Relaxed point defects in TaPd6Na (P4/mmm)

Each is one defect in a periodic cell, named by the atoms that it adds and removes. Nearby atoms may have rearranged, and its site needn't be the most stable one. Unless it was free, the lattice is the bulk crystal's, which may come from another functional.

One interstitial He atom (HeNa8Pd48Ta8), relaxed in r2SCAN with the lattice free:
65
Lattice="5.7054 5.7054 7.6566 5.7054 -5.7054 7.6566 22.8214 0 15.3132" pbc="T T T"
Pd 2.856 -0.015 3.793
Pd 4.348 -1.347 5.732
Pd 4.346 1.376 5.696
Pd 7.069 1.375 5.732
Pd 7.071 -1.349 5.767
Pd 5.688 2.866 7.623
Pd 8.561 0.043 7.67
He 8.561 -2.839 9.56
Pd 12.829 -1.342 9.56
Pd 10.15 -1.25 9.56
Pd 10.058 1.429 9.56
Pd 12.795 1.395 9.56
Pd 11.443 -2.839 11.45
Na 14.267 -2.839 11.492
Pd 8.561 0.043 11.45
Ta 11.448 0.048 11.48
Pd 14.267 0.034 11.497
Pd 11.434 2.866 11.497
Na 14.267 2.866 11.506
Pd 10.051 -1.349 13.352
Pd 12.775 -1.347 13.388
Pd 15.758 -1.347 13.388
Pd 18.482 -1.349 13.352
Pd 10.053 1.375 13.388
Pd 12.776 1.376 13.424
Pd 15.757 1.376 13.424
Pd 18.48 1.375 13.388
Na 14.267 2.866 15.235
Na 14.267 -2.839 15.284
Pd 17.139 -2.839 15.28
Pd 14.267 -0.015 15.326
Ta 17.153 -0.02 15.296
Pd 19.972 -0.006 15.28
Pd 17.148 2.866 15.326
Pd 15.763 -1.401 17.216
Pd 18.5 -1.368 17.216
Pd 21.443 -1.368 17.216
Pd 24.181 -1.401 17.216
Pd 15.856 1.277 17.216
Pd 24.088 1.277 17.216
Pd 18.534 1.37 17.216
Pd 21.409 1.37 17.216
Ta 22.791 -5.658 19.137
Na 25.677 -2.839 19.149
Ta 17.153 -0.02 19.137
Ta 22.791 -0.02 19.137
Pd 22.796 2.866 19.107
Pd 22.805 -2.839 19.153
Pd 19.972 -0.006 19.153
Na 25.677 2.866 19.198
Pd 24.185 -1.347 21.045
Pd 21.464 1.375 21.045
Pd 24.187 1.376 21.009
Pd 21.462 -1.349 21.081
Na 25.677 -2.839 22.941
Pd 25.677 0.034 22.936
Na 25.677 2.866 22.927
Pd 28.501 -2.839 22.983
Ta 22.858 0.048 22.953
Ta 28.496 0.048 22.953
Ta 28.496 5.685 22.953
Pd 27.115 -1.342 24.873
Pd 29.793 -1.25 24.873
Pd 27.149 1.395 24.873
Pd 29.886 1.429 24.873
